Relaxed surfaces of In6Se7 (P21/m)

Miller indices refer to the conventional cell with roughly a = 9.5 Å, b = 4.1 Å, c = 17.9 Å, beta = 100.8°. A slab's termination, or an adsorbate's site, needn't be the most stable one. Unless it was free, the lattice is the bulk crystal's, which may come from another functional.

A (101) slab (24 In and 28 Se atoms), relaxed in r2SCAN+rVV10 with the first 22 atoms held:
52
Lattice="4.0647 0 0 0 21.5824 0 0 0 29.502" pbc="T T F"
In 1.016 12.368 11.7
In 1.016 20.005 11.867
Se 1.016 9.626 12.07
Se 3.048 0.43 12.48
In 1.016 6.275 12.794
In 1.016 2.366 13.187
In 3.048 15.214 13.277
Se 3.048 12.577 13.55
Se 3.048 4.122 13.805
Se 1.016 19.329 14.515
In 3.048 17.603 14.705
In 1.016 9.584 14.797
Se 3.048 7.858 14.987
Se 1.016 1.483 15.697
Se 1.016 14.611 15.952
In 1.016 11.973 16.225
In 3.048 3.239 16.315
In 3.048 20.912 16.708
Se 1.016 5.175 17.022
Se 3.048 17.562 17.432
In 3.048 7.182 17.635
In 3.048 14.819 17.802
Se 3.048 2.378 7.313
Se 1.016 17.69 7.55
In 1.016 3.944 7.896
Se 1.016 9.119 8.267
In 1.016 6.587 8.741
In 3.048 18.764 8.712
In 3.048 15.075 9.158
Se 1.016 21.07 9.339
Se 3.048 12.115 9.84
In 3.048 1.361 9.904
In 3.048 9.415 10.099
Se 3.048 6.603 10.469
Se 1.016 3.109 10.574
Se 3.048 18.335 11.285
Se 1.016 15.148 11.465
Se 3.048 12.039 18.037
Se 1.016 8.853 18.217
Se 3.048 2.496 18.928
Se 1.016 20.585 19.033
In 1.016 17.772 19.403
In 1.016 4.244 19.598
Se 1.016 15.072 19.662
Se 3.048 6.117 20.163
In 1.016 12.113 20.344
In 1.016 8.424 20.79
In 3.048 20.601 20.761
Se 3.048 18.069 21.235
In 3.048 1.661 21.606
Se 3.048 9.497 21.952
Se 1.016 3.227 22.189

A (213) slab (60 In and 70 Se atoms), relaxed in r2SCAN+rVV10 with the first 70 atoms held:
130
Lattice="12.4771 0 0 5.4301 20.8005 0 0 0 29.7195" pbc="T T F"
Se 14.542 8.813 11.548
In 4.528 9.929 11.607
Se 0.85 1.33 11.799
In 7.072 1.331 11.784
Se 10.771 10.402 11.922
In 13.439 11.276 12.031
Se 3.51 12.321 12.13
Se 2.036 5.023 12.237
In 4.253 16.074 12.151
Se 8.69 19.16 12.326
In 6.474 8.109 12.412
Se 7.216 11.863 12.433
In 9.765 12.907 12.532
Se 12.433 13.781 12.641
Se 4.447 2.053 12.764
In 10.701 2.052 12.779
In 6.198 14.255 12.956
Se 8.662 15.371 13.015
In 6.232 19.634 13.316
Se 12.345 19.859 13.335
Se 5.809 5.696 13.35
In 9.185 5.594 13.547
In 11.37 16.898 13.594
Se 8.211 2.633 13.806
In 1.846 2.858 13.825
Se 14.746 16.796 13.791
Se 11.893 7.121 14.126
In 14.357 8.237 14.185
In 9.854 20.44 14.362
Se 16.108 20.439 14.377
Se 8.123 8.711 14.5
In 10.79 9.585 14.609
Se 13.339 10.629 14.709
In 14.081 14.383 14.73
Se 11.865 3.332 14.815
Se 6.042 17.469 14.904
In 3.826 6.418 14.99
Se 4.568 10.171 15.011
In 7.117 11.216 15.11
Se 9.784 12.09 15.219
Se 1.799 0.361 15.342
In 8.053 0.36 15.358
In 3.55 12.563 15.534
Se 6.014 13.679 15.593
Se 3.161 4.005 15.928
In 16.061 17.943 15.895
Se 9.697 18.168 15.913
In 6.537 3.903 16.125
In 8.722 15.206 16.173
Se 5.562 0.941 16.385
In 11.675 1.166 16.403
Se 12.098 15.104 16.369
Se 9.245 5.43 16.704
In 11.709 6.546 16.763
In 7.206 18.749 16.94
Se 13.46 18.748 16.955
Se 5.475 7.019 17.078
In 8.142 7.893 17.188
Se 10.691 8.938 17.287
In 11.433 12.691 17.308
Se 9.217 1.64 17.393
Se 15.871 15.777 17.483
In 13.655 4.726 17.568
Se 14.397 8.48 17.589
In 4.468 9.524 17.688
Se 7.136 10.398 17.798
In 10.835 19.469 17.936
Se 17.058 19.47 17.921
In 13.379 10.872 18.113
Se 3.366 11.988 18.172
Se 8.185 2.744 7.097
Se 12.273 2.794 8.101
In 17.258 20.652 8.318
In 6.163 2.438 8.62
Se 7.619 20.188 8.616
In 9.807 2.877 9.084
Se 3.584 3.12 9.133
Se 4.952 10.584 9.054
Se 5.926 14.243 9.165
Se 13.533 12.324 9.252
In 7.185 12.078 9.543
In 3.654 12.965 9.566
Se 5.956 0.034 9.712
Se 9.699 13.403 9.812
Se 15.291 15.704 9.951
In 7.38 18.039 10.033
In 8.739 9.794 10.146
Se 11.481 16.821 10.118
In 12.888 14.67 10.192
In 13.173 3.602 10.375
In 9.024 15.835 10.362
In 3.48 0.626 10.573
Se 7.03 3.884 10.6
Se 9.61 0.769 10.717
Se 8.408 7.328 10.77
In 13.923 18.471 10.765
In 11.599 7.38 11.054
Se 10.732 4.377 11.154
Se 5.019 18.473 11.211
In 4.52 4.309 11.367
In 13.387 16.492 18.353
Se 12.888 2.328 18.508
Se 7.175 16.424 18.566
In 6.308 13.42 18.665
Se 9.5 13.472 18.949
In 3.984 2.33 18.955
Se 8.298 20.032 19.002
Se 10.877 16.916 19.12
In 14.427 20.175 19.147
In 4.734 17.198 19.344
In 8.883 4.965 19.357
In 5.019 6.131 19.527
Se 6.426 3.98 19.602
In 9.168 11.007 19.574
In 10.527 2.762 19.686
Se 2.617 5.097 19.768
Se 8.208 7.398 19.907
Se 11.952 20.767 20.008
In 14.253 7.835 20.154
In 10.722 8.723 20.177
Se 4.374 8.477 20.467
Se 11.981 6.557 20.554
Se 14.323 17.681 20.586
In 8.1 17.923 20.636
Se 12.955 10.216 20.665
Se 10.289 0.613 21.104
In 11.744 18.363 21.099
In 0.649 0.149 21.402
Se 5.634 18.007 21.619
Se 9.722 18.057 22.622

A (210) slab (48 In and 56 Se atoms), relaxed in r2SCAN+rVV10 with the first 42 atoms held:
104
Lattice="12.4771 0 0 -2.5148 17.5251 0 0 0 28.0901" pbc="T T F"
Se 1.752 15.628 11.528
In 8.116 15.417 11.611
Se 0.513 3.685 11.673
Se 6.597 5.306 11.74
In 3.889 3.681 11.894
In 6.137 11.709 12.137
In -0.739 16.602 12.193
Se 5.515 16.608 12.208
In 5.405 0.163 12.769
Se 11.628 0.157 12.755
In 11.006 5.057 12.826
In 0.777 13.084 13.068
Se 10.546 11.459 13.222
Se 4.153 13.08 13.29
Se 2.914 1.138 13.434
In 9.027 1.348 13.351
Se 1.84 9.867 13.588
In 8.082 10.431 13.662
Se 5.394 8.331 13.775
In -0.828 9.035 13.876
Se 6.568 2.21 14.031
Se 7.926 14.175 13.992
In 2.846 7.35 14.147
Se 9.1 8.054 14.248
In 6.412 5.954 14.36
Se 0.178 6.518 14.434
Se -0.896 15.248 14.588
Se 10.342 3.305 14.733
In 5.468 15.037 14.671
Se 3.949 4.926 14.8
In 1.241 3.301 14.954
In 3.488 11.329 15.197
Se 2.867 16.228 15.268
In 9.09 16.222 15.253
In 0.242 17.308 15.829
Se 6.465 17.302 15.815
In 8.358 4.676 15.886
In 10.606 12.704 16.128
Se 7.898 11.079 16.282
In 6.379 0.968 16.411
Se 1.505 12.7 16.35
Se 0.266 0.758 16.494
Se 9.516 13.963 7.23
Se 0.909 15.254 7.654
Se 4.295 16.562 8.072
In -1.457 15.456 8.658
In 3.128 13.739 9.182
In 1.96 17.039 9.181
Se 8.135 17.005 9.24
In 7.057 3.893 9.258
In 9.178 12.568 9.329
Se 1.64 0.372 9.695
In 0.641 5.955 9.676
In 8.184 0.274 9.777
Se 0.889 11.58 10
Se 7.971 8.514 10.273
Se 4.763 10.287 10.324
Se 6.846 13.435 10.262
Se 5.48 1.635 10.418
In 11.768 1.556 10.496
In 10.906 10.759 10.58
Se 9.195 2.554 10.821
In 2.297 9.686 10.977
Se -1.851 14.394 11.095
Se 2.903 7.089 11.189
In 5.602 7.848 11.165
Se -0.79 8.321 11.216
In 9.166 6.819 11.726
Se -0.815 9.507 16.539
In 5.363 9.983 16.757
Se 3.882 1.979 16.888
Se 2.886 7.873 16.933
Se 6.512 7.635 17.118
In 9.092 8.715 17.051
In 0.246 7.125 17.18
Se 5.329 13.827 17.227
Se 10.037 6.16 17.433
In 3.746 5.268 17.499
In 2.731 14.83 17.526
Se 9.093 14.742 17.58
Se 7.718 2.956 17.783
Se 1.112 4.7 17.959
In 6.309 16.132 18.249
Se 0.398 16.067 18.389
In -0.149 11.523 18.509
In -2.364 16.901 18.829
Se 3.859 16.924 18.777
In 11.158 2.589 18.93
In 7.565 12.603 18.852
In 5.704 4.104 19.144
In 3.479 1.068 19.341
In 2.938 8.345 19.619
Se 4.879 10.105 19.605
In 6.663 8.176 19.675
Se 0.341 8.366 19.761
Se 9.143 9.014 19.812
In 9.541 6.345 20.029
Se 7.761 17.219 19.998
Se 1.105 1.252 20.345
In 0.889 5.797 20.414
Se 7.042 5.868 20.792
Se 5.017 2.378 20.889
Se 3.349 6.253 21.039
Se 11.17 4.947 21.418

A (21-2) slab (48 In and 56 Se atoms), relaxed in r2SCAN+rVV10 with the first 45 atoms held:
104
Lattice="12.4771 0 0 4.6658 17.8472 0 0 0 28.1818" pbc="T T F"
In 1.776 0.084 11.555
Se 8.03 0.094 11.566
In 5.405 1.301 11.723
Se 11.628 1.291 11.712
In 9.027 2.614 11.864
Se 2.914 2.445 12.014
Se 3.949 6.472 11.997
In 5.434 11.945 12.046
Se 6.568 3.657 12.206
Se 11.668 11.39 12.17
Se 10.342 4.926 12.49
In 13.718 4.998 12.7
In 9.001 10.707 12.725
Se 2.746 10.011 12.871
In 8.358 6.61 13.103
In 13.317 13.315 13.18
Se 6.452 9.913 13.411
In 12.674 9.217 13.557
In 7.957 14.926 13.583
Se 11.334 14.998 13.793
Se 10.007 8.534 14.113
Se 15.107 16.268 14.076
In 3.764 7.979 14.237
Se 5.25 13.452 14.285
Se 6.284 17.48 14.269
In 12.648 17.311 14.419
Se 5.382 0.786 14.571
In 11.605 0.776 14.559
In 2.756 1.993 14.728
Se 8.979 1.983 14.716
In 6.379 3.306 14.869
Se 12.743 3.137 15.018
Se 13.777 7.164 15.002
In 15.263 12.637 15.05
Se 3.92 4.349 15.211
Se 9.02 12.083 15.175
Se 7.693 5.618 15.495
In 11.07 5.69 15.704
In 6.352 11.399 15.73
Se 12.575 10.704 15.876
In 5.71 7.302 16.108
In 10.669 14.007 16.184
Se 3.804 10.605 16.416
In 10.026 9.91 16.562
In 5.309 15.619 16.588
Se 7.476 15.387 7.279
In 13.219 13.815 7.688
Se 4.285 13.55 7.801
In 6.787 12.914 7.91
Se 11.378 16.193 7.97
Se 10.957 11.823 8.159
Se 15.296 17.304 8.531
In 5.225 16.038 8.586
In 8.932 17.16 8.707
Se 1.712 0.602 8.84
In 7.784 0.527 8.904
Se 14.52 10.567 8.925
Se 5.366 1.709 8.959
In 11.625 1.914 9.099
Se 9.073 2.825 9.082
Se 12.866 4.144 9.064
In 8.582 11.251 9.126
In 3.241 4.173 9.538
Se 5.388 9.066 9.624
In 10.649 5.846 9.655
In 12.024 10.142 9.858
In 3.48 12.431 10.117
Se 9.254 9.173 10.439
In 10.779 14.299 10.485
In 2.954 8.628 10.599
Se 14.025 14.235 10.755
Se 12.801 7.833 10.919
Se 5.268 15.507 11.17
Se 7.927 12.804 11.272
In 15.307 16.623 11.339
Se 8.94 16.723 11.329
In 6.347 7.678 11.513
Se 8.792 15.64 16.938
Se 7.346 9.195 17.056
In 5.277 0.153 17.163
Se 12.498 17.112 17.202
Se 11.553 0.39 17.341
In 13.434 8.573 17.32
In 9.083 1.579 17.397
Se 2.868 1.339 17.464
Se 14.868 13.909 17.532
Se 6.332 2.681 17.715
In 12.632 2.788 17.692
In 3.799 3.861 17.778
In 12.456 12.695 17.891
Se 11.014 7.935 18.181
Se 6.396 12.848 18.223
Se 10.172 3.722 18.315
Se 5.017 6.407 18.507
Se 9.599 11.732 18.517
In 3.953 12.115 18.565
In 8.387 6.117 18.718
In 3.374 8.439 18.674
Se 1.546 4.648 18.775
In 7.209 10.545 19.404
Se 13.098 11.119 19.868
In 10.75 9.983 20.008
Se 4.498 10.195 20.269
Se 8.579 9.298 21.226

A (211) slab (48 In and 56 Se atoms), relaxed in r2SCAN+rVV10 with the first 52 atoms held:
104
Lattice="12.4771 0 0 0.1335 18.1648 0 0 0 29.0944" pbc="T T F"
In 8.785 11.974 11.707
In 10.764 15.718 11.813
Se 4.4 15.939 11.767
Se 9.217 2.292 11.973
In 1.909 16.788 12.587
Se 8.164 16.791 12.602
Se 0.717 11.545 12.735
Se 0.513 3.253 12.85
Se 8.043 8.369 12.752
Se 4.488 9.914 12.828
In 9.061 5.927 12.929
In 3.425 13.173 12.857
In 5.494 7.339 12.954
In 1.82 9.045 12.971
In 10.731 10.458 12.995
In 3.889 3.212 13.068
Se 2.826 6.47 13.097
Se 6.801 13.131 13.075
Se 6.597 4.84 13.189
Se 11.749 8.016 13.172
In 5.538 17.761 13.337
Se 11.761 17.758 13.322
Se 10.574 14.092 13.951
In 9.027 0.666 14.111
Se 2.914 0.445 14.157
In 11.006 4.411 14.217
In 6.137 11.084 14.659
Se 1.752 15.049 14.719
In 8.116 14.828 14.766
Se 6.568 1.402 14.926
In 11.738 15.898 15.539
Se 5.515 15.901 15.554
Se 5.394 7.479 15.705
Se 10.546 10.655 15.687
Se 10.342 2.363 15.802
Se 1.84 9.024 15.78
In 0.777 12.283 15.809
In 6.412 5.037 15.882
In 2.846 6.449 15.906
In 11.649 8.155 15.923
In 8.082 9.568 15.947
In 1.241 2.321 16.02
Se 0.178 5.58 16.049
Se 4.153 12.241 16.027
Se 3.949 3.95 16.142
Se 9.1 7.126 16.124
In 2.89 16.871 16.29
Se 9.113 16.868 16.275
Se 7.926 13.202 16.903
Se 0.399 17.72 17.109
In 6.512 17.941 17.063
In 8.358 3.521 17.17
Se 12.17 15 7.272
Se 3.516 16.339 7.903
Se 6.935 17.408 8.593
In 1.154 16.293 8.927
In 11.809 13.278 9.104
In 5.775 14.568 9.138
Se 10.321 9.535 9.267
Se 3.392 11.999 9.54
Se 7.283 11.033 9.722
In 4.59 17.794 9.729
Se 10.696 17.707 9.766
Se 5.56 7.549 10.018
In 0.957 11.168 9.977
In 8.106 8.411 10.088
Se 1.561 8.557 10.206
In 4.943 10.11 10.226
Se 9.49 13.995 10.165
Se 9.718 5.878 10.316
Se 1.583 0.355 10.394
In 11.568 7.683 10.423
In 8.097 0.352 10.471
In 2.053 4.764 10.908
Se 0.79 14.793 11.133
Se 5.499 1.448 11.318
In 11.682 1.368 11.348
In 5.393 14.099 17.488
Se 11.652 14.047 17.605
Se 3.894 0.709 17.776
In 2.554 10.738 17.95
In 5.564 7.832 18.399
In 9.087 15.187 18.364
In 10.048 11.492 18.515
Se 3.075 15.147 18.539
In 12.178 5.412 18.627
Se 7.47 9.65 18.591
Se 3.083 6.971 18.681
Se 7.624 1.488 18.782
In 3.671 4.388 18.841
In 9.032 7.083 18.78
Se 11.556 7.985 18.879
Se 6.6 15.963 19.147
Se 9.851 4.467 19.18
In 0.209 15.951 19.168
Se 1.266 3.612 19.541
In 11.686 1.253 19.617
In 5.284 2.311 19.727
Se 6.816 6.059 19.683
In 3.622 17.385 19.929
Se 10.355 16.078 20.38
Se 1.283 17.45 20.985
In 7.791 17.701 21.274
Se 4.844 0.613 21.644

A (011) slab (36 In and 42 Se atoms), relaxed in r2SCAN+rVV10 with the first 28 atoms held:
78
Lattice="9.4653 0 0 -3.3149 17.8602 0 0 0 26.0259" pbc="T T F"
Se 1.549 3.6 10.94
Se 4.602 13.335 11.128
Se 6.078 5.175 11.308
In 6.335 15.392 11.609
Se 1.437 15.586 11.654
In 4.624 7.439 11.837
Se -0.088 8.131 11.999
Se -1.817 17.719 12.152
In 2.937 17.726 12.154
Se 3.298 9.804 12.39
In -1.43 10.358 12.519
Se 7.786 1.995 12.652
In 5.471 11.409 12.765
In 4.254 3.16 12.924
In 1.897 12.85 13.102
In 0.679 4.601 13.261
Se -1.635 14.015 13.374
In 7.58 5.653 13.507
Se 2.853 6.206 13.636
In -0.101 16.145 13.872
Se 4.652 16.152 13.873
Se 6.238 7.88 14.027
In 1.527 8.572 14.189
Se 4.714 0.425 14.372
In 9.281 0.618 14.417
Se 0.073 10.836 14.718
Se 1.549 2.675 14.898
Se 4.602 12.41 15.086
Se 6.031 6.814 6.901
Se 4.837 14.422 6.972
Se 1.359 16.818 7.52
Se -0.016 9.295 7.822
Se 3.369 10.758 8.124
In 6.297 16.181 8.114
In 4.631 8.52 8.198
Se 1.348 0.619 8.317
Se 7.692 2.756 8.38
In 6.189 0.713 8.53
In 7.917 7.282 8.615
In 5.383 12.492 8.678
In 2.214 14.334 8.721
In 5.066 4.243 8.756
In -1.687 11.044 8.866
Se -1.507 14.778 9.522
Se 2.822 7.184 9.68
In -0.122 17.096 9.837
In 0.425 5.751 9.914
Se 4.509 16.956 10.007
In 1.567 9.604 10.116
Se 6.404 8.861 10.159
In -0.259 1.556 10.343
Se 4.621 1.404 10.532
Se 0.076 11.759 10.726
Se 6.075 4.251 15.3
Se 1.529 14.606 15.494
In 6.41 14.454 15.682
In 4.583 6.406 15.91
Se -0.254 7.15 15.867
Se -1.673 16.914 16.019
In 5.725 10.259 16.111
In 2.957 16.774 16.189
Se 3.329 8.826 16.346
Se 7.657 1.232 16.503
In 7.837 4.966 17.16
In 3.936 1.676 17.305
In 0.768 3.518 17.348
In 1.084 11.767 17.27
In 7.699 8.728 17.411
In -0.039 15.297 17.496
Se -1.542 13.254 17.645
Se 4.803 15.391 17.709
In 1.52 7.49 17.828
Se 2.782 5.252 17.902
In 6.003 17.689 17.912
Se 6.166 6.715 18.204
Se 1.477 17.053 18.505
Se 1.314 1.588 19.054
Se 0.119 9.196 19.125

A (10-1) slab (24 In and 28 Se atoms), relaxed in r2SCAN+rVV10 with the first 28 atoms held:
52
Lattice="4.0647 0 0 0 18.447 0 0 0 32.8417" pbc="T T F"
In 1.016 5.516 11.448
Se 3.048 4.104 12.542
In 3.048 9.775 12.47
Se 3.048 18.393 12.518
In 3.048 15.821 13.2
Se 1.016 7.225 13.475
In 1.016 1.993 13.73
Se 3.048 13.248 13.917
In 3.048 5.812 14.688
In 3.048 9.938 15.248
Se 1.016 16.325 15.197
In 1.016 13.635 15.639
Se 1.016 4.476 16.094
Se 3.048 1.07 16.273
Se 1.016 11.065 16.569
Se 3.048 7.66 16.748
In 3.048 16.947 17.202
In 1.016 2.197 17.593
Se 3.048 14.257 17.644
In 1.016 6.324 18.154
Se 1.016 17.335 18.925
In 3.048 10.142 19.112
Se 3.048 4.911 19.366
In 1.016 14.761 19.642
Se 1.016 8.031 20.3
Se 1.016 12.189 20.324
In 1.016 2.36 20.371
In 3.048 6.62 21.394
Se 1.016 7.775 7.228
Se 3.048 4.181 7.371
In 1.016 5.514 8.577
Se 3.048 17.88 8.646
In 3.048 2.045 8.839
In 1.016 8.957 9.418
In 3.048 13.507 10.013
Se 1.016 2.261 10.443
In 1.016 17.957 10.524
Se 3.048 7.857 10.718
Se 1.016 11.061 11.068
Se 1.016 15.324 11.312
Se 3.048 15.259 21.53
Se 3.048 1.074 21.774
Se 1.016 4.278 22.124
In 3.048 12.625 22.317
Se 3.048 9.874 22.399
In 1.016 17.076 22.829
In 3.048 3.179 23.423
In 1.016 10.09 24.003
Se 1.016 12.703 24.196
In 3.048 6.621 24.265
Se 1.016 7.955 25.471
Se 3.048 4.36 25.613
